Relaxed surfaces of LaSrNb2N3O3 (Pmc21)

Miller indices refer to the conventional cell with roughly a = 8.0 Å, b = 5.8 Å, c = 5.8 Å. A slab's termination, or an adsorbate's site, needn't be the most stable one. Unless it was free, the lattice is the bulk crystal's, which may come from another functional.

A (100) slab (4 La, 12 N, 8 Nb, 12 O and 4 Sr atoms), relaxed in r2SCAN with the first 20 atoms held:
40
Lattice="5.7561 0 0 0 5.794 0 0 0 29.8604" pbc="T T F"
N 2.708 1.496 11.783
N 3.049 4.393 11.783
Nb 1.493 0.064 11.954
Nb 4.263 2.961 11.954
O 5.547 1.035 12.175
O 0.209 3.932 12.175
O 4.112 2.736 14.012
Sr 1.482 2.885 14.012
O 1.644 5.633 14.012
Sr 4.274 5.782 14.012
O 5.547 1.035 15.849
O 0.209 3.932 15.849
Nb 1.493 0.064 16.07
Nb 4.263 2.961 16.07
N 2.708 1.496 16.241
N 3.049 4.393 16.241
La 4.346 0.154 18.026
N 4.681 2.684 18.026
La 1.41 3.051 18.026
N 1.075 5.581 18.026
O 5.619 1.102 7.831
O 0.137 3.999 7.831
Nb 1.46 0.034 8.122
Nb 4.296 2.931 8.122
N 2.785 1.404 8.244
N 2.971 4.301 8.244
La 4.322 0.098 9.879
La 1.434 2.995 9.879
N 4.67 2.719 9.98
N 1.087 5.616 9.98
N 2.68 1.521 19.86
N 3.076 4.418 19.86
Nb 1.48 0.069 20.025
Nb 4.276 2.966 20.025
O 5.514 1.022 20.189
O 0.242 3.919 20.189
Sr 4.169 0.088 21.893
Sr 1.587 2.985 21.893
O 4.114 2.682 22.024
O 1.642 5.579 22.024

A (210) slab (8 La, 24 N, 16 Nb, 24 O and 8 Sr atoms), relaxed in r2SCAN:
80
Lattice="5.794 0 0 0 14.0353 0 0 0 29.3296" pbc="T T F"
O 0.185 12.688 7.686
O 0.033 5.588 7.757
Sr 0.107 7.766 8.836
La 0.236 0.756 8.858
N 2.643 0.598 9.123
Nb 0.054 4.34 9.093
O 2.653 7.803 9.059
Nb 0.09 11.486 9.097
N 4.603 2.864 9.347
N 1.663 3.463 9.482
N 4.519 10.128 9.589
N 1.665 10.658 9.784
Nb 3.003 2.09 10.172
Nb 2.984 9.182 10.284
N 5.596 12.866 10.375
O 5.572 5.547 10.577
Sr 2.906 5.723 10.616
La 3.015 12.772 10.65
O 0.971 8.137 11.112
O 1.032 1.184 11.286
O 3.954 7.805 11.451
O 3.961 0.9 11.554
O 2.916 3.446 12.1
Sr 5.76 3.213 12.207
La 0.22 10.277 12.221
Nb 0.067 6.899 12.341
N 2.796 10.125 12.315
Nb 0.077 13.815 12.276
N 1.538 12.749 12.797
N 1.568 5.938 13.043
N 4.447 12.446 12.988
N 4.436 5.639 13.259
Nb 2.991 4.535 13.729
N 5.643 8.264 13.67
Nb 3.006 11.443 13.71
Sr 2.958 0.995 13.822
La 3.082 8.046 13.802
O 5.652 0.917 13.877
O 1.069 3.426 14.385
O 1.078 10.556 14.591
O 3.975 3.093 14.739
O 3.966 10.223 14.945
La 0.185 5.603 15.527
Sr 0.061 12.654 15.508
O 2.755 12.732 15.452
Nb 0.109 2.206 15.619
Nb 0.094 9.114 15.601
N 2.746 5.385 15.66
N 1.539 8.01 16.071
N 1.55 1.203 16.342
N 4.465 7.711 16.287
N 4.435 0.9 16.533
N 5.693 3.524 17.015
Nb 2.964 6.75 16.988
La 3.117 3.372 17.108
Sr 2.863 10.436 17.123
Nb 2.974 13.869 17.054
O 0.019 10.203 17.23
O 1.064 12.749 17.775
O 1.057 5.844 17.879
O 3.929 12.465 18.044
O 3.868 5.512 18.217
La 0.118 0.877 18.679
Sr 0.009 7.926 18.714
O 2.675 8.102 18.753
N 2.699 0.783 18.954
Nb 0.087 4.467 19.045
Nb 0.106 11.559 19.157
N 4.562 2.991 19.546
N 1.622 3.521 19.74
N 4.56 10.186 19.848
N 1.706 10.785 19.982
Nb 2.987 2.163 20.233
Nb 2.95 9.309 20.236
N 5.54 13.051 20.206
O 5.55 5.846 20.27
Sr 3.004 5.883 20.494
La 3.133 12.893 20.472
O 3.082 0.961 21.644
O 2.93 8.061 21.572

A (100) slab (4 La, 12 N, 8 Nb, 12 O and 4 Sr atoms), relaxed in r2SCAN:
40
Lattice="5.7561 0 0 0 5.794 0 0 0 31.6972" pbc="T T F"
Sr 4.22 5.564 7.851
O 1.723 5.725 7.888
O 4.92 3.372 8.371
Nb 1.494 0.158 9.698
O 5.368 0.705 9.706
Nb 4.024 2.949 9.935
N 2.63 1.592 10.132
N 2.903 4.476 10.139
N 4.799 2.921 11.744
La 4.322 0.13 11.853
N 1.031 5.586 11.87
La 1.433 3.078 11.967
N 2.763 1.531 13.554
N 3.02 4.407 13.648
Nb 1.462 0.098 13.718
Nb 4.248 2.997 13.843
O 5.583 1.184 14.022
O 0.177 4.056 14.083
Sr 4.296 0.013 15.823
O 4.086 2.833 15.834
Sr 1.46 2.91 15.874
O 1.67 5.73 15.863
O 5.579 1.159 17.614
O 0.173 4.081 17.675
Nb 1.508 0.1 17.854
N 2.736 1.51 18.05
Nb 4.294 2.995 17.98
N 2.993 4.428 18.143
La 4.323 0.181 19.73
N 4.725 2.689 19.827
La 1.434 3.027 19.844
N 0.958 0.025 19.953
N 2.853 1.579 21.558
N 3.126 4.489 21.566
Nb 1.732 0.052 21.762
Nb 4.262 3.055 22
O 0.388 3.602 21.991
O 0.836 0.475 23.326
Sr 1.536 2.667 23.846
O 4.033 2.828 23.809

A (010) slab (4 La, 12 N, 8 Nb, 12 O and 4 Sr atoms), relaxed in r2SCAN with the first 16 atoms held:
40
Lattice="5.794 0 0 0 8.0286 0 0 0 26.7337" pbc="T T F"
O 2.736 4.014 11.723
Nb 2.961 1.956 11.874
Sr 5.782 4.014 11.885
Nb 2.961 6.072 11.874
La 0.154 0 11.957
N 2.684 0 12.292
O 1.035 2.178 13.158
O 1.035 5.851 13.158
O 3.932 2.178 13.576
O 3.932 5.851 13.576
N 5.581 0 14.442
La 3.051 0 14.777
Sr 2.885 4.014 14.849
Nb 0.064 1.956 14.86
Nb 0.064 6.072 14.86
O 5.633 4.014 15.011
O 3.988 2.025 8.126
O 3.988 6.004 8.126
N 0.203 0 8.685
La 2.753 0 9.005
O 0.144 4.014 9.02
Sr 2.746 4.014 9.086
Nb 5.588 1.916 9.154
Nb 5.588 6.113 9.154
N 1.631 1.843 10.292
N 1.631 6.186 10.292
N 4.557 1.781 10.766
N 4.557 6.248 10.766
N 1.66 1.781 15.968
N 1.66 6.248 15.968
N 4.528 1.843 16.441
N 4.528 6.186 16.441
Nb 2.691 1.916 17.58
Sr 5.643 4.014 17.648
Nb 2.691 6.113 17.58
La 5.65 0 17.729
O 3.041 4.014 17.714
N 3.1 0 18.048
O 1.091 2.025 18.608
O 1.091 6.004 18.608

A (001) slab (8 La, 24 N, 16 Nb, 24 O and 8 Sr atoms), relaxed in r2SCAN with the first 32 atoms held:
80
Lattice="9.8788 0 0 3.171 9.3561 0 0 0 27.228" pbc="T T F"
N 7.151 3.805 11.905
N 3.797 8.483 11.905
O 4.22 1.003 11.957
O 10.745 5.681 11.957
Sr 2.399 3.543 12.106
Sr 8.924 8.221 12.106
Nb 5.805 2.325 12.182
Nb 8.985 4.604 12.182
Nb 2.451 7.003 12.182
Nb 5.631 9.282 12.182
La 9.057 1.146 12.272
La 5.704 5.824 12.272
O 1.648 1.439 13.153
O 4.633 3.579 13.153
O 8.173 6.117 13.153
O 11.158 8.257 13.153
N 6.652 1.437 13.614
N 9.553 3.518 13.614
N 3.298 6.115 13.614
N 6.199 8.196 13.614
N 9.253 0.873 14.802
N 5.899 5.552 14.802
O 2.305 3.675 14.854
O 8.83 8.353 14.854
Sr 4.126 1.135 15.003
Sr 10.651 5.813 15.003
Nb 7.419 0.074 15.079
Nb 10.599 2.353 15.079
Nb 4.065 4.752 15.079
Nb 7.245 7.031 15.079
La 7.346 3.532 15.169
La 3.992 8.21 15.169
N 9.621 3.62 8.033
N 3.179 6.084 8.033
O 8.712 8.517 8.555
O 1.766 0.759 8.844
N 8.853 0.895 8.83
O 5.239 3.249 8.844
N 6.007 5.937 8.83
Nb 10.462 2.427 9.101
Nb 4.039 4.905 9.101
Sr 4.029 1.269 9.171
La 7.469 3.655 9.239
Sr 10.798 5.607 9.17
La 3.837 8.133 9.239
Nb 7.298 0.006 9.333
Nb 7.347 7.124 9.333
O 2.448 3.475 9.467
O 8.491 5.925 10.259
O 11.238 7.894 10.259
N 6.63 1.175 10.631
N 6.455 8.132 10.631
N 9.704 3.112 10.786
N 3.634 5.843 10.786
O 1.881 1.038 15.945
O 4.938 3.23 15.945
O 8.509 5.708 16.008
O 11.437 7.807 16.008
N 6.899 1.179 16.469
N 6.364 7.879 16.469
N 9.835 3.197 16.584
N 3.511 5.745 16.584
N 7.349 3.83 17.705
Nb 8.92 4.897 17.705
Nb 12.073 7.159 17.705
N 3.709 8.304 17.705
O 4.144 1.109 17.847
Sr 2.513 3.384 17.807
O 10.921 5.436 17.922
Nb 5.776 2.386 18.069
Nb 5.582 9.329 18.069
La 8.925 1.12 18.248
La 5.771 5.941 18.248
O 1.328 1.425 18.805
O 4.749 3.878 18.805
O 8.27 6.186 18.852
O 11.061 8.187 18.852
N 6.74 1.511 19.306
N 6.102 8.136 19.306
Sr 8.648 8.606 19.274

A (100) slab (8 La, 24 N, 16 Nb, 24 O and 8 Sr atoms), relaxed in r2SCAN:
80
Lattice="5.794 0 0 0 11.5122 0 0 0 31.6972" pbc="T T F"
O 2.621 7.555 7.799
O 5.518 9.713 7.799
Sr 0.095 7.315 7.978
Sr 2.992 9.953 7.978
O 1.292 0.123 9.422
O 4.189 5.633 9.422
O 1.099 5.874 9.609
Nb 3.001 7.138 9.643
Nb 0.104 10.13 9.643
O 3.996 11.394 9.609
N 4.308 8.487 9.984
N 1.411 8.781 9.984
Nb 2.878 1.506 10.079
Nb 5.775 4.25 10.079
N 4.292 2.821 10.196
N 1.395 2.935 10.196
La 0.153 7.279 11.702
La 3.05 9.989 11.702
N 2.735 6.805 11.781
N 5.632 10.463 11.781
N 2.694 0.999 11.859
La 0.053 1.427 11.882
La 2.95 4.329 11.882
N 5.591 4.757 11.859
N 4.372 8.507 13.543
N 1.475 8.762 13.543
N 4.322 2.747 13.583
N 1.425 3.009 13.583
Nb 2.951 7.239 13.662
Nb 0.054 10.029 13.662
Nb 2.935 1.499 13.903
Nb 0.039 4.258 13.903
O 1.112 5.897 14.034
O 4.009 11.372 14.034
O 1.075 0.177 14.087
O 3.972 5.579 14.087
O 2.752 1.708 15.846
O 5.649 4.048 15.846
Sr 5.739 7.205 15.774
Sr 2.842 10.063 15.774
Sr 5.739 1.449 15.923
Sr 2.842 4.307 15.923
O 2.752 7.465 15.851
O 5.649 9.804 15.851
O 1.075 5.933 17.611
O 3.972 11.335 17.611
O 1.112 0.14 17.663
O 4.009 5.616 17.663
Nb 2.935 7.255 17.794
Nb 0.039 10.014 17.794
Nb 2.951 1.483 18.035
Nb 0.054 4.273 18.035
N 4.322 8.503 18.115
N 1.425 8.765 18.115
N 4.372 2.75 18.154
N 1.475 3.006 18.154
N 2.694 6.755 19.838
La 0.053 7.184 19.815
La 2.95 10.085 19.815
N 5.591 10.513 19.838
N 2.735 1.049 19.916
N 5.632 4.707 19.916
La 0.153 1.523 19.995
La 3.05 4.233 19.995
N 4.292 8.577 21.501
N 1.395 8.691 21.501
Nb 2.878 7.262 21.618
Nb 5.775 10.006 21.618
N 4.308 2.731 21.714
N 1.411 3.025 21.714
O 1.099 0.118 22.089
Nb 3.001 1.382 22.054
Nb 0.104 4.374 22.054
O 3.996 5.638 22.089
O 1.292 5.879 22.275
O 4.189 11.389 22.275
Sr 0.095 1.559 23.719
Sr 2.992 4.197 23.719
O 2.621 1.799 23.898
O 5.518 3.957 23.898
